Relaxed structures: amorphous Ta89Sc11 oxide

A learned potential made each cell by melting and quenching, and DFT then relaxed it at 0 K.

A cell of the glass, with its volume free (O71Sc4Ta26), relaxed in r2SCAN+rVV10:
101
Lattice="11.2202 0 0 0 11.2202 0 0 0 11.2202" pbc="T T T"
O 5.196 1.689 0.182
O 10.986 3.986 0.238
O 5.399 5.508 0.221
O 7.168 3.092 0.409
O 3.829 7.932 0.543
O 3.596 10.94 0.999
Ta 7.083 1.288 1.051
O 9.177 1.828 1.159
Ta 2.698 9.292 1.25
O 2.04 1.947 1.429
O 2.815 5.445 1.378
O 8.3 9.503 1.442
O 4.262 3.357 1.64
Ta 0.398 0.878 1.652
Sc 1.141 4.16 1.718
Ta 3.937 1.423 1.782
O 1.421 7.883 1.773
O 8.833 4.157 1.999
O 1.257 10.565 2.106
O 5.7 0.51 2.256
O 11.151 5.596 2.503
O 7.923 6.938 2.472
O 6.081 4.639 2.571
O 11.208 2.704 2.669
Ta 4.063 4.923 2.885
O 7.637 1.586 3.014
O 10.256 0.457 3.064
Ta 9.341 2.53 3.135
O 10.189 8.316 3.127
O 3.295 9.143 3.131
Ta 7.628 5.263 3.227
Ta 0.456 7.188 3.155
Ta 8.314 8.697 3.172
O 6.334 9.105 3.213
O 4.459 6.7 3.353
O 3.791 1.61 3.703
O 2.322 4.496 3.69
Sc 6.484 0.102 4.11
Ta 4.774 8.533 4.07
O 8.339 10.411 4.324
O 8.755 4.056 4.377
O 4.667 4.047 4.607
O 6.739 5.811 4.832
O 1.282 6.669 4.797
O 9.499 1.859 5.012
O 8.17 7.949 4.995
O 4.856 10.327 4.96
Ta 10.325 11.215 4.973
O 0.815 0.518 5.397
O 10.998 4.226 5.384
Ta 4.122 2.346 5.474
O 10.419 9.389 5.48
Ta 1.451 4.852 5.573
O 5.84 1.33 5.681
O 4.963 7.881 5.825
O 2.308 3.093 5.996
Ta 9.248 3.532 6.32
O 7.23 3.74 6.301
Ta 5.816 5.072 6.315
Ta 8.605 9.198 6.327
O 3.987 5.744 6.65
O 3.461 0.856 6.675
O 6.89 9.998 6.657
O 9.402 11.131 6.799
Ta 5.117 10.798 6.949
Sc 1.473 1.425 6.971
O 4.861 3.383 6.963
O 10.839 2.438 7.287
O 9.171 5.023 7.428
O 1.126 5.414 7.366
O 2.207 7.722 7.414
O 8.436 2.134 7.51
Ta 3.994 7.508 7.506
O 8.817 7.941 7.647
Sc 6.443 2.346 7.706
O 6.717 6.028 7.729
O 4.298 9.419 7.875
O 5.74 0.616 8.332
Ta 9.831 1.122 8.379
O 0.502 0.371 8.516
Ta 0.828 6.853 8.616
O 0.282 8.728 8.572
Ta 8.417 6.345 8.779
O 10.32 6.453 9.184
O 4.402 6.902 9.237
O 6.132 3.511 9.267
O 9.399 10.647 9.362
O 9.437 2.294 9.833
Ta 0.277 10.08 9.866
O 7.888 7.917 10.035
O 1.832 6.486 10.109
O 8.409 5.055 10.223
O 3.57 4.255 10.253
O 1.844 9.59 10.71
Ta 8.535 9.51 10.773
Ta 5.258 3.659 10.855
Ta 3.676 6.2 10.886
O 7.452 11.198 11.007
O 0.037 0.461 11.127
O 10.336 9.068 11.063
Ta 9.198 3.598 11.216

A cell of the glass, with its volume free (O71Sc4Ta26), relaxed in r2SCAN+rVV10:
101
Lattice="11.1767 0 0 0 11.1767 0 0 0 11.1767" pbc="T T T"
O 4.559 0.859 0.105
O 9.947 11.073 0.152
O 6.634 6.799 0.293
O 6.12 9.71 0.333
Sc 1.008 8.226 0.416
O 10.959 3.935 0.618
O 3.311 2.879 0.74
O 2.205 9.809 0.988
O 9.201 6.004 1.068
Ta 1.365 3.051 1.317
Ta 9.289 9.804 1.447
O 10.596 8.563 1.558
Ta 3.239 6.208 1.816
O 4.478 8.139 1.763
Ta 4.194 1.541 1.863
O 2.024 4.799 1.869
O 6.386 4.963 1.953
O 7.953 8.294 2.126
Ta 7.734 6.348 2.158
O 2.038 7.565 2.228
O 2.384 1.565 2.531
Ta 3.138 9.469 2.514
O 4.387 10.903 2.52
O 10.645 10.958 2.589
O 0.222 2.513 2.727
O 5.358 2.62 2.842
O 8.275 10.431 3.071
O 4.358 5.859 3.263
Ta 0.678 0.775 3.467
O 8.145 5.195 3.604
Ta 6.581 4.02 3.662
O 1.986 10.449 3.745
O 6.54 7.404 3.893
Ta 7.928 8.925 4.124
O 9.356 7.633 4.163
O 7.729 2.658 4.261
O 3.757 8.606 4.399
Ta 4.805 7.099 4.754
O 0.125 1.06 5.196
O 0.979 8.453 5.154
O 5.995 4.658 5.332
O 6.774 9.657 5.526
O 9.276 9.534 5.635
O 2.812 1.191 5.655
O 3.701 5.777 5.69
Ta 10.536 7.971 5.705
Sc 2.573 9.915 5.729
O 5.898 1.786 6.072
O 10.451 6.107 6.119
Ta 7.797 2.373 6.177
O 8.497 0.716 6.361
O 0.898 3.396 6.448
O 9.245 3.62 6.478
O 5.451 7.347 6.516
O 4.324 10.579 6.746
Ta 4.265 1.315 6.924
Ta 1.131 1.493 6.889
Ta 7.906 10.127 7.034
O 1.207 10.65 7.016
Ta 10.799 4.571 7.132
Ta 4.873 5.15 7.061
O 2.773 8.688 7.413
O 4.396 3.424 7.506
O 10.858 8.462 7.623
O 8.199 8.34 7.685
Sc 4.777 8.791 7.835
O 1.138 5.743 7.944
O 2.597 1.761 8.112
O 7.39 2.635 8.083
O 6.6 5.329 8.072
O 10.954 1.575 8.186
O 6.435 10.233 8.345
O 3.907 6.076 8.421
Ta 1.231 9.265 8.514
O 9.208 10.549 8.57
O 4.859 1.076 8.799
O 10.316 4.474 8.963
O 5.939 7.593 9.306
Ta 9.312 8.769 9.275
Ta 2.248 5.98 9.377
O 8.99 6.736 9.529
O 1.038 10.813 9.548
Ta 7.207 6.146 9.628
O 2.126 7.976 9.749
O 4.348 9.422 9.812
Sc 3.815 2.69 9.851
Ta 7.455 2.692 9.899
O 2.454 4.226 9.945
O 11.025 8.737 10.016
Ta 10.784 0.994 10.051
Ta 5.663 10.994 10.056
O 9.362 2.263 10.247
O 5.698 3.294 10.276
O 8.037 4.544 10.44
O 7.164 0.882 10.489
Ta 10.152 5.184 10.747
O 0.555 6.238 10.745
O 8.498 9.075 10.901
O 0.963 1.823 11.052
Ta 5.197 8.143 11.1
O 3.73 6.508 11.17
